Relaxed structures: Cmcm Y3Ge4(001) on I222 Ag2BaSnS4(010)

5 cells of Y3Ge4(001) on 2 of Ag2BaSnS4(010), with [310] along [001]; the film is strained by +4.7% and −2.2% in the plane and −0.7% along its normal. The learned potential PET-MAD placed the film on the substrate, for up to three pairs of terminations. DFT then relaxed up to 6 Å on each side of the interface, with the rest of the substrate held and the rest of the film rigid, and the same atoms of each slab alone.

The interface (28 Ag, 14 Ba, 40 Ge, 56 S, 14 Sn and 30 Y atoms), relaxed in r2SCAN+rVV10:
182
Lattice="0 8.0893 0 -13.6903 0 0 0 0 51.84" pbc="T T F"
S -8.95 2.489 6.677
S -2.105 2.489 6.677
S -11.586 5.597 6.676
S -4.741 5.597 6.676
Sn -10.266 4.047 7.931
Sn -3.421 4.047 7.931
Ag -6.978 2.587 8.085
Ag -0.133 2.587 8.085
Ag -13.553 5.498 8.089
Ag -6.707 5.498 8.089
Ba -10.265 8.087 8.208
Ba -3.42 8.087 8.208
S -11.735 2.684 9.34
S -4.889 2.684 9.34
S -8.799 5.408 9.338
S -1.954 5.408 9.338
S -8.255 1.387 10.336
S -1.41 1.387 10.336
S -12.282 6.705 10.336
S -5.437 6.705 10.336
Sn -6.846 0.002 11.706
Sn -0.001 0.002 11.706
Ag -10.295 1.523 11.687
Ag -3.45 1.523 11.687
Ba -6.845 4.046 11.66
Ba 0 4.046 11.66
Ag -10.239 6.562 11.684
Ag -3.394 6.562 11.684
S -12.3 1.379 13.093
S -5.455 1.379 13.093
S -8.236 6.71 13.093
S -1.39 6.71 13.093
S -8.877 2.666 13.886
S -2.032 2.666 13.886
S -11.658 5.423 13.886
S -4.813 5.423 13.886
Ba -10.268 0 15.277
Ba -3.423 0 15.277
Ag -6.845 2.521 15.277
Ag 0 2.521 15.277
Sn -10.268 4.045 15.277
Sn -3.423 4.045 15.277
Ag -6.845 5.568 15.277
Ag 0 5.568 15.277
S -11.658 2.666 16.668
S -4.813 2.666 16.668
S -8.877 5.423 16.668
S -2.032 5.423 16.668
S -8.236 1.379 17.461
S -1.39 1.379 17.461
S -12.3 6.71 17.461
S -5.455 6.71 17.461
Sn -6.845 0 18.852
Sn 0 0 18.852
Ag -10.268 1.523 18.852
Ag -3.423 1.523 18.852
Ba -6.845 4.045 18.852
Ba 0 4.045 18.852
Ag -10.268 6.566 18.852
Ag -3.423 6.566 18.852
S -12.3 1.379 20.243
S -5.455 1.379 20.243
S -8.236 6.71 20.243
S -1.39 6.71 20.243
S -8.877 2.666 21.036
S -2.032 2.666 21.036
S -11.658 5.423 21.036
S -4.813 5.423 21.036
Ba -10.268 0 22.427
Ba -3.423 0 22.427
Ag -6.845 2.521 22.427
Ag 0 2.521 22.427
Sn -10.268 4.045 22.427
Sn -3.423 4.045 22.427
Ag -6.845 5.568 22.427
Ag 0 5.568 22.427
S -11.658 2.666 23.818
S -4.813 2.666 23.818
S -8.877 5.423 23.818
S -2.032 5.423 23.818
S -8.236 1.379 24.611
S -1.39 1.379 24.611
S -12.3 6.71 24.611
S -5.455 6.71 24.611
Ag -10.334 1.504 25.886
Ag -10.21 6.605 25.904
Sn -6.829 0.015 25.999
Ag -3.418 1.556 25.964
Ag -3.403 6.6 25.951
Sn -13.687 8.088 26.014
Ba -0.095 4.026 26.065
Ba -6.735 4.085 26.096
S -5.438 1.425 27.318
S -1.392 6.653 27.342
S -12.3 1.442 27.368
S -8.225 6.691 27.354
S -11.79 5.51 28.213
S -8.415 2.727 28.529
S -1.993 2.944 28.469
S -5.097 5.515 28.623
Sn -10.174 4.118 29.24
Ba -3.358 0.038 29.308
Ba -10.149 0.165 29.255
Sn -3.433 4.284 30.008
Ag -6.756 4.699 30.34
S -5.08 2.298 30.443
Ag -0.451 2.913 30.441
Ag -12.775 5.857 30.481
S -11.573 2.704 30.79
S -9.192 5.748 30.847
S -0.762 7.662 31.002
Ag -7.425 1.967 31.639
Y -1.502 5.538 32.531
Y -12.534 0.598 32.553
Y -6.989 6.914 32.583
Y -9.798 3.833 32.686
Ge -9.359 0.624 32.801
Y -4.204 2.154 32.856
Ge -1.208 2.466 32.933
Ge -4.016 7.283 32.884
Ge -6.555 4.075 32.977
Ge -12.097 5.66 32.996
Ge -10.633 1.823 34.728
Ge -5.226 0.179 34.844
Ge -2.396 3.564 34.834
Ge -7.954 5.07 34.815
Ge -13.415 6.712 34.819
Y -2.01 0.383 34.875
Y -7.483 1.971 34.884
Y -12.955 3.615 34.911
Y -4.725 5.249 34.941
Y -10.21 6.871 34.9
Ge -9.405 0.863 36.845
Ge -6.682 4.074 36.85
Ge -12.151 5.716 36.846
Ge -1.194 2.467 36.855
Ge -3.92 7.34 36.874
Y -12.486 0.605 37.033
Y -4.281 2.218 37.045
Y -9.757 3.83 37.035
Y -1.538 5.467 37.055
Y -7.022 7.061 37.055
Ge -1.591 0.095 38.386
Ge -7.067 1.712 38.386
Ge -12.544 3.33 38.386
Ge -4.33 4.948 38.386
Ge -9.806 6.566 38.386
Y -9.818 1.21 39.753
Y -1.604 2.828 39.753
Y -7.08 4.446 39.753
Y -12.556 6.064 39.753
Y -4.342 7.682 39.753
Ge -12.924 0.952 39.931
Ge -4.71 2.57 39.931
Ge -10.186 4.188 39.931
Ge -1.972 5.806 39.931
Ge -7.448 7.424 39.931
Y -6.649 1.42 41.865
Y -12.125 3.037 41.865
Y -3.911 4.655 41.865
Y -9.387 6.273 41.865
Y -1.173 7.891 41.865
Ge -3.408 1.565 41.966
Ge -8.884 3.183 41.966
Ge -0.67 4.801 41.966
Ge -6.146 6.419 41.966
Ge -11.622 8.037 41.966
Ge -12.925 0.976 43.893
Ge -4.711 2.594 43.893
Ge -10.187 4.212 43.893
Ge -1.973 5.83 43.893
Ge -7.449 7.448 43.893
Y -9.804 1.18 44.101
Y -1.59 2.798 44.101
Y -7.066 4.416 44.101
Y -12.542 6.033 44.101
Y -4.328 7.651 44.101
Ge -6.587 1.397 45.169
Ge -12.063 3.015 45.169
Ge -3.848 4.633 45.169
Ge -9.325 6.251 45.169
Ge -1.11 7.868 45.169

The strained slab of Cmcm Y3Ge4(001) alone (40 Ge and 30 Y atoms), relaxed in r2SCAN+rVV10:
70
Lattice="0 8.0893 0 -13.6903 0 0 0 0 25.6" pbc="T T F"
Ge -9.45 0.88 6.636
Ge -1.236 2.498 6.636
Ge -6.712 4.116 6.636
Ge -12.188 5.733 6.636
Ge -3.974 7.351 6.636
Y -12.444 0.588 6.666
Y -4.231 2.206 6.667
Y -9.707 3.824 6.667
Y -1.492 5.441 6.666
Y -6.968 7.059 6.666
Ge -5.192 0.235 8.63
Ge -10.668 1.853 8.63
Ge -2.454 3.471 8.629
Ge -7.93 5.089 8.63
Ge -13.406 6.707 8.629
Y -2.002 0.393 8.701
Y -7.478 2.01 8.701
Y -12.955 3.628 8.701
Y -4.74 5.246 8.701
Y -10.216 6.864 8.701
Ge -9.373 0.844 10.681
Ge -1.159 2.461 10.681
Ge -6.636 4.079 10.681
Ge -12.112 5.697 10.681
Ge -3.897 7.315 10.681
Y -12.465 0.586 10.843
Y -4.25 2.204 10.843
Y -9.727 3.822 10.843
Y -1.512 5.439 10.843
Y -6.988 7.057 10.843
Ge -1.562 0.08 12.19
Ge -7.038 1.698 12.19
Ge -12.514 3.316 12.19
Ge -4.3 4.933 12.19
Ge -9.776 6.551 12.19
Y -9.789 1.196 13.558
Y -1.575 2.813 13.558
Y -7.051 4.431 13.558
Y -12.527 6.049 13.558
Y -4.313 7.667 13.558
Ge -12.895 0.937 13.736
Ge -4.681 2.555 13.736
Ge -10.157 4.173 13.736
Ge -1.943 5.791 13.736
Ge -7.419 7.409 13.736
Y -6.62 1.405 15.669
Y -12.096 3.023 15.669
Y -3.882 4.641 15.669
Y -9.358 6.258 15.669
Y -1.144 7.876 15.669
Ge -3.379 1.55 15.771
Ge -8.855 3.168 15.771
Ge -0.641 4.786 15.771
Ge -6.117 6.404 15.771
Ge -11.593 8.022 15.771
Ge -12.896 0.961 17.697
Ge -4.682 2.579 17.697
Ge -10.158 4.197 17.697
Ge -1.944 5.815 17.697
Ge -7.42 7.433 17.697
Y -9.775 1.165 17.905
Y -1.561 2.783 17.905
Y -7.037 4.401 17.905
Y -12.513 6.019 17.905
Y -4.299 7.636 17.905
Ge -6.557 1.382 18.974
Ge -12.033 3 18.974
Ge -3.819 4.618 18.974
Ge -9.295 6.236 18.974
Ge -1.081 7.854 18.974

The interface (28 Ag, 14 Ba, 40 Ge, 56 S, 14 Sn and 30 Y atoms), relaxed in r2SCAN+rVV10:
182
Lattice="0 8.0893 0 -13.6903 0 0 0 0 51.84" pbc="T T F"
S -8.95 2.489 6.708
S -2.105 2.489 6.708
S -11.586 5.597 6.707
S -4.741 5.597 6.707
Sn -10.266 4.047 7.962
Sn -3.421 4.047 7.962
Ag -6.978 2.587 8.116
Ag -0.133 2.587 8.116
Ag -13.553 5.498 8.12
Ag -6.707 5.498 8.12
Ba -10.265 8.087 8.239
Ba -3.42 8.087 8.239
S -11.735 2.684 9.371
S -4.889 2.684 9.371
S -8.799 5.408 9.369
S -1.954 5.408 9.369
S -8.255 1.387 10.367
S -1.41 1.387 10.367
S -12.282 6.705 10.368
S -5.437 6.705 10.368
Sn -6.846 0.002 11.736
Sn -0.001 0.002 11.736
Ag -10.295 1.523 11.718
Ag -3.45 1.523 11.718
Ba -6.845 4.046 11.691
Ba 0 4.046 11.691
Ag -10.239 6.562 11.715
Ag -3.394 6.562 11.715
S -12.3 1.379 13.124
S -5.455 1.379 13.124
S -8.236 6.71 13.124
S -1.39 6.71 13.124
S -8.877 2.666 13.917
S -2.032 2.666 13.917
S -11.658 5.423 13.917
S -4.813 5.423 13.917
Ba -10.268 0 15.308
Ba -3.423 0 15.308
Ag -6.845 2.521 15.308
Ag 0 2.521 15.308
Sn -10.268 4.045 15.308
Sn -3.423 4.045 15.308
Ag -6.845 5.568 15.308
Ag 0 5.568 15.308
S -11.658 2.666 16.699
S -4.813 2.666 16.699
S -8.877 5.423 16.699
S -2.032 5.423 16.699
S -8.236 1.379 17.492
S -1.39 1.379 17.492
S -12.3 6.71 17.492
S -5.455 6.71 17.492
Sn -6.845 0 18.883
Sn 0 0 18.883
Ag -10.268 1.523 18.883
Ag -3.423 1.523 18.883
Ba -6.845 4.045 18.883
Ba 0 4.045 18.883
Ag -10.268 6.566 18.883
Ag -3.423 6.566 18.883
S -12.3 1.379 20.274
S -5.455 1.379 20.274
S -8.236 6.71 20.274
S -1.39 6.71 20.274
S -8.877 2.666 21.067
S -2.032 2.666 21.067
S -11.658 5.423 21.067
S -4.813 5.423 21.067
Ba -10.268 0 22.458
Ba -3.423 0 22.458
Ag -6.845 2.521 22.458
Ag 0 2.521 22.458
Sn -10.268 4.045 22.458
Sn -3.423 4.045 22.458
Ag -6.845 5.568 22.458
Ag 0 5.568 22.458
S -11.658 2.666 23.849
S -4.813 2.666 23.849
S -8.877 5.423 23.849
S -2.032 5.423 23.849
S -8.236 1.379 24.642
S -1.39 1.379 24.642
S -12.3 6.71 24.642
S -5.455 6.71 24.642
Sn -6.833 0.015 26.045
Ag -10.31 1.48 25.967
Ag -3.435 1.502 26.009
Ba -0.008 4.052 26.042
Ag -10.248 6.594 25.992
Ag -3.407 6.613 25.996
Sn -0.018 8.074 26.033
Ba -6.837 4.053 26.107
S -12.334 1.425 27.359
S -5.425 1.385 27.439
S -8.238 6.711 27.381
S -1.415 6.674 27.421
S -1.907 2.666 28.321
S -11.889 5.504 28.319
S -8.607 2.608 28.479
S -5.158 5.511 28.607
Ba -10.354 0.053 29.416
Sn -3.551 3.987 29.427
Sn -10.239 4.12 29.371
Ba -3.359 8.036 29.546
S -11.785 2.602 30.5
S -8.832 5.741 30.508
Ag -0.659 2.494 30.552
Ag -13.18 5.315 30.596
Ag -7.609 2.779 30.848
S -4.66 2.415 30.927
S -2.108 5.328 31.005
Ag -6.213 5.56 31.128
Ge -9.288 0.609 32.761
Ge -1.218 1.632 32.847
Ge -12.094 5.441 32.911
Y -3.478 3.743 33.016
Ge -4.594 6.596 32.979
Y -6.304 0.87 33.099
Y -12.009 2.377 33.104
Ge -6.77 3.769 33.094
Y -9.097 5.626 33.123
Y -0.987 6.85 33.092
Ge -11.396 7.636 33.833
Ge -3.351 0.757 33.89
Ge -9.027 2.746 34.228
Ge -6.628 6.334 34.81
Ge -1.239 4.617 34.948
Y -9.117 0.173 35.812
Y -0.986 1.711 35.777
Y -11.88 5.01 35.809
Y -3.704 6.566 35.795
Y -6.431 3.432 35.889
Ge -5.998 0.488 36.043
Ge -3.38 3.56 36.028
Ge -11.583 2.035 36.053
Ge -8.854 5.263 36.085
Ge -0.53 6.88 36.054
Ge -7.336 1.36 37.999
Y -4.091 1.534 37.999
Ge -12.812 2.978 37.999
Y -9.567 3.152 37.999
Ge -4.598 4.596 37.999
Y -1.353 4.77 37.999
Ge -10.074 6.214 37.999
Y -6.829 6.388 37.999
Ge -1.86 7.832 37.999
Y -12.305 8.005 37.999
Ge -6.039 0.396 39.983
Ge -11.515 2.014 39.983
Ge -3.301 3.632 39.983
Ge -8.777 5.25 39.983
Ge -0.562 6.867 39.983
Y -9.142 0.136 40.16
Y -0.928 1.754 40.16
Y -6.404 3.372 40.16
Y -11.88 4.989 40.16
Y -3.666 6.607 40.16
Ge -3.663 1.221 41.555
Ge -9.139 2.839 41.555
Ge -0.925 4.456 41.555
Ge -6.401 6.074 41.555
Ge -11.877 7.692 41.555
Y -6.419 0.699 42.905
Y -11.896 2.317 42.905
Y -3.681 3.935 42.905
Y -9.157 5.553 42.905
Y -0.943 7.171 42.905
Ge -9.513 0.45 43.076
Ge -1.299 2.067 43.076
Ge -6.775 3.685 43.076
Ge -12.251 5.303 43.076
Ge -4.037 6.921 43.076
Y -3.21 0.889 45.025
Y -8.686 2.507 45.025
Y -0.472 4.125 45.025
Y -5.948 5.743 45.025
Y -11.424 7.36 45.025
Ge -0.137 1.142 45.116
Ge -5.613 2.76 45.116
Ge -11.089 4.378 45.116
Ge -2.875 5.995 45.116
Ge -8.351 7.613 45.116

The strained slab of Cmcm Y3Ge4(001) alone (40 Ge and 30 Y atoms), relaxed in r2SCAN+rVV10:
70
Lattice="0 8.0893 0 -13.6903 0 0 0 0 25.6" pbc="T T F"
Ge -9.438 0.376 6.632
Ge -1.223 1.993 6.632
Ge -6.7 3.611 6.632
Ge -12.176 5.229 6.632
Ge -3.962 6.847 6.632
Y -6.396 0.649 7.089
Y -11.872 2.267 7.089
Y -3.658 3.885 7.089
Y -9.134 5.503 7.089
Y -0.92 7.121 7.089
Ge -3.382 0.998 7.839
Ge -8.858 2.616 7.839
Ge -0.644 4.233 7.839
Ge -6.12 5.851 7.839
Ge -11.596 7.469 7.839
Y -9.194 0.163 9.715
Y -0.98 1.781 9.715
Y -6.456 3.399 9.715
Y -11.932 5.016 9.715
Y -3.718 6.634 9.715
Ge -6.108 0.432 9.964
Ge -11.584 2.05 9.964
Ge -3.37 3.667 9.964
Ge -8.846 5.285 9.964
Ge -0.632 6.903 9.964
Ge -7.399 1.408 11.863
Y -4.155 1.582 11.864
Ge -12.876 3.026 11.863
Y -9.631 3.2 11.864
Ge -4.661 4.644 11.863
Y -1.417 4.818 11.864
Ge -10.137 6.262 11.863
Y -6.893 6.436 11.864
Ge -1.923 7.88 11.863
Y -12.369 8.053 11.864
Ge -6.102 0.444 13.847
Ge -11.579 2.062 13.847
Ge -3.364 3.68 13.847
Ge -8.84 5.298 13.847
Ge -0.626 6.915 13.847
Y -9.206 0.184 14.024
Y -0.992 1.802 14.024
Y -6.468 3.42 14.024
Y -11.944 5.037 14.024
Y -3.73 6.655 14.024
Ge -3.727 1.269 15.42
Ge -9.203 2.887 15.42
Ge -0.989 4.504 15.42
Ge -6.465 6.122 15.42
Ge -11.941 7.74 15.42
Y -6.483 0.748 16.769
Y -11.959 2.365 16.769
Y -3.745 3.983 16.769
Y -9.221 5.601 16.769
Y -1.007 7.219 16.769
Ge -9.576 0.498 16.94
Ge -1.362 2.115 16.94
Ge -6.838 3.733 16.94
Ge -12.315 5.351 16.94
Ge -4.1 6.969 16.94
Y -3.273 0.937 18.889
Y -8.75 2.555 18.889
Y -0.535 4.173 18.889
Y -6.012 5.791 18.889
Y -11.488 7.408 18.889
Ge -0.201 1.19 18.98
Ge -5.677 2.808 18.98
Ge -11.153 4.426 18.98
Ge -2.939 6.043 18.98
Ge -8.415 7.661 18.98

The interface (28 Ag, 14 Ba, 40 Ge, 56 S, 14 Sn and 30 Y atoms), relaxed in r2SCAN+rVV10:
182
Lattice="0 8.0893 0 -13.6903 0 0 0 0 51.2" pbc="T T F"
S -11.586 5.597 6.55
S -4.741 5.597 6.55
S -8.95 2.489 6.551
S -2.105 2.489 6.551
Sn -10.266 4.047 7.805
Sn -3.421 4.047 7.805
Ag -6.978 2.587 7.959
Ag -0.133 2.587 7.959
Ag -13.553 5.498 7.963
Ag -6.707 5.498 7.963
Ba -10.265 8.087 8.082
Ba -3.42 8.087 8.082
S -11.735 2.684 9.214
S -4.889 2.684 9.214
S -8.799 5.408 9.212
S -1.954 5.408 9.212
S -8.255 1.387 10.21
S -1.41 1.387 10.21
S -12.282 6.705 10.21
S -5.437 6.705 10.21
Ba -6.845 4.046 11.534
Ba 0 4.046 11.534
Sn -6.846 0.002 11.579
Sn -0.001 0.002 11.579
Ag -10.295 1.523 11.56
Ag -3.45 1.523 11.56
Ag -10.239 6.562 11.558
Ag -3.394 6.562 11.558
S -12.3 1.379 12.967
S -5.455 1.379 12.967
S -8.236 6.71 12.967
S -1.39 6.71 12.967
S -8.877 2.666 13.76
S -2.032 2.666 13.76
S -11.658 5.423 13.76
S -4.813 5.423 13.76
Ba -10.268 0 15.151
Ba -3.423 0 15.151
Ag -6.845 2.521 15.151
Ag 0 2.521 15.151
Sn -10.268 4.045 15.151
Sn -3.423 4.045 15.151
Ag -6.845 5.568 15.151
Ag 0 5.568 15.151
S -11.658 2.666 16.542
S -4.813 2.666 16.542
S -8.877 5.423 16.542
S -2.032 5.423 16.542
S -8.236 1.379 17.335
S -1.39 1.379 17.335
S -12.3 6.71 17.335
S -5.455 6.71 17.335
Sn -6.845 0 18.726
Sn 0 0 18.726
Ag -10.268 1.523 18.726
Ag -3.423 1.523 18.726
Ba -6.845 4.045 18.726
Ba 0 4.045 18.726
Ag -10.268 6.566 18.726
Ag -3.423 6.566 18.726
S -12.3 1.379 20.117
S -5.455 1.379 20.117
S -8.236 6.71 20.117
S -1.39 6.71 20.117
S -8.877 2.666 20.91
S -2.032 2.666 20.91
S -11.658 5.423 20.91
S -4.813 5.423 20.91
Ba -10.268 0 22.301
Ba -3.423 0 22.301
Ag -6.845 2.521 22.301
Ag 0 2.521 22.301
Sn -10.268 4.045 22.301
Sn -3.423 4.045 22.301
Ag -6.845 5.568 22.301
Ag 0 5.568 22.301
S -11.658 2.666 23.692
S -4.813 2.666 23.692
S -8.877 5.423 23.692
S -2.032 5.423 23.692
S -8.236 1.379 24.485
S -1.39 1.379 24.485
S -12.3 6.71 24.485
S -5.455 6.71 24.485
Ag -3.438 1.531 25.784
Ag -3.4 6.578 25.795
Sn -6.797 0.055 25.879
Ag -10.28 1.555 25.9
Ba -6.831 4.045 25.932
Ag -10.274 6.527 25.869
Sn 0.001 8.075 25.872
Ba -0.01 4.047 25.968
S -5.409 1.473 27.212
S -8.23 6.742 27.249
S -1.403 6.653 27.183
S -12.356 1.412 27.259
S -11.663 5.44 28.024
S -8.759 2.566 28.116
S -2 2.963 28.447
S -4.954 5.483 28.456
Ba -3.3 0.125 29.111
Ba -10.361 0.038 29.229
Ag -7.246 5.585 29.383
Sn -9.946 4.311 29.469
Sn -3.467 4.25 29.935
Ag -13.093 5.41 30.068
Ag -0.401 2.448 30.234
Ag -7.34 2.797 30.271
S -11.647 2.671 30.556
S -1.684 6.067 30.602
S -4.925 2.218 30.7
S -7.946 6.649 31.578
Ge -6.146 8.002 32.008
Ge -11.696 6.101 32.243
Ge -9.025 2.64 32.346
Ge -1.06 1.132 32.389
Ge -3.968 4.446 32.608
Y -12.36 2.992 33.066
Y -6.911 4.64 33.222
Y -1.407 6.278 33.206
Y -4.097 1.512 33.29
Y -9.588 7.86 33.4
Ge -1.678 3.347 33.477
Ge -4.554 6.595 33.617
Ge -12.732 8.049 33.578
Ge -10.081 4.695 33.675
Ge -7.244 1.534 33.761
Ge -8.689 5.842 35.437
Ge -11.488 0.995 35.473
Ge -5.95 2.632 35.54
Ge -0.536 4.22 35.502
Ge -3.241 7.499 35.535
Y -0.977 1.178 35.562
Y -9.197 2.747 35.627
Y -3.692 4.405 35.611
Y -11.947 5.984 35.587
Y -6.434 7.602 35.667
Ge -7.257 1.611 37.532
Ge -1.781 3.228 37.532
Ge -9.995 4.846 37.532
Ge -4.519 6.464 37.532
Ge -12.733 8.082 37.532
Y -4.154 1.351 37.709
Y -12.368 2.968 37.709
Y -6.892 4.586 37.709
Y -1.416 6.204 37.709
Y -9.63 7.822 37.709
Ge -1.396 0.843 39.073
Ge -9.61 2.461 39.073
Ge -4.134 4.079 39.073
Ge -12.348 5.696 39.073
Ge -6.872 7.314 39.073
Y -12.33 0.318 40.443
Y -6.854 1.935 40.443
Y -1.378 3.553 40.443
Y -9.592 5.171 40.443
Y -4.116 6.789 40.443
Ge -9.237 0.068 40.599
Ge -3.761 1.686 40.599
Ge -11.975 3.304 40.599
Ge -6.499 4.922 40.599
Ge -1.023 6.54 40.599
Y -1.848 0.515 42.595
Ge -5.046 0.675 42.637
Y -10.062 2.133 42.595
Ge -13.261 2.292 42.637
Y -4.586 3.751 42.595
Ge -7.785 3.91 42.637
Y -12.8 5.369 42.595
Ge -2.308 5.528 42.637
Y -7.324 6.987 42.595
Ge -10.523 7.146 42.637
Ge -9.288 0.048 44.648
Y -12.29 0.341 44.627
Ge -3.812 1.666 44.648
Y -6.814 1.959 44.627
Ge -12.026 3.284 44.648
Y -1.338 3.577 44.627
Ge -6.55 4.902 44.648
Y -9.552 5.195 44.627
Ge -1.074 6.519 44.648
Y -4.076 6.813 44.627

The strained slab of Cmcm Y3Ge4(001) alone (40 Ge and 30 Y atoms), relaxed in r2SCAN+rVV10:
70
Lattice="0 8.0893 0 -13.6903 0 0 0 0 25.6" pbc="T T F"
Ge -0.956 1.213 6.643
Ge -9.171 2.829 6.644
Ge -3.693 4.449 6.643
Ge -11.911 6.065 6.644
Ge -6.431 7.683 6.643
Y -4.164 1.429 7.711
Y -12.378 3.047 7.712
Y -6.903 4.665 7.711
Y -1.425 6.283 7.711
Y -9.64 7.9 7.711
Ge -12.763 0.018 7.916
Ge -7.287 1.636 7.916
Ge -1.811 3.253 7.918
Ge -10.024 4.872 7.914
Ge -4.549 6.488 7.918
Ge -11.47 1.019 9.815
Ge -5.994 2.637 9.814
Ge -0.518 4.255 9.815
Ge -8.732 5.873 9.815
Ge -3.256 7.491 9.814
Y -0.997 1.168 9.97
Y -9.211 2.787 9.969
Y -3.735 4.404 9.97
Y -11.949 6.022 9.97
Y -6.473 7.64 9.97
Ge -12.751 0.028 11.859
Ge -7.275 1.646 11.859
Ge -1.799 3.264 11.859
Ge -10.013 4.882 11.859
Ge -4.537 6.5 11.859
Y -4.171 1.386 12.035
Y -12.386 3.004 12.035
Y -6.909 4.622 12.035
Y -1.433 6.239 12.035
Y -9.648 7.857 12.035
Ge -1.413 0.878 13.399
Ge -9.628 2.496 13.399
Ge -4.152 4.114 13.399
Ge -12.366 5.732 13.399
Ge -6.89 7.35 13.399
Y -12.348 0.353 14.77
Y -6.872 1.971 14.77
Y -1.396 3.589 14.77
Y -9.61 5.207 14.77
Y -4.134 6.824 14.77
Ge -9.255 0.104 14.926
Ge -3.779 1.722 14.926
Ge -11.993 3.34 14.926
Ge -6.517 4.957 14.926
Ge -1.04 6.575 14.926
Y -1.865 0.55 16.922
Y -10.08 2.168 16.922
Y -4.604 3.786 16.922
Y -12.818 5.404 16.922
Y -7.342 7.022 16.922
Ge -5.064 0.71 16.963
Ge -13.278 2.328 16.963
Ge -7.802 3.946 16.963
Ge -2.326 5.564 16.963
Ge -10.54 7.181 16.963
Ge -9.305 0.083 18.975
Y -12.308 0.377 18.954
Ge -3.829 1.701 18.975
Y -6.832 1.995 18.954
Ge -12.043 3.319 18.975
Y -1.356 3.612 18.954
Ge -6.567 4.937 18.975
Y -9.57 5.23 18.954
Ge -1.091 6.555 18.975
Y -4.094 6.848 18.954
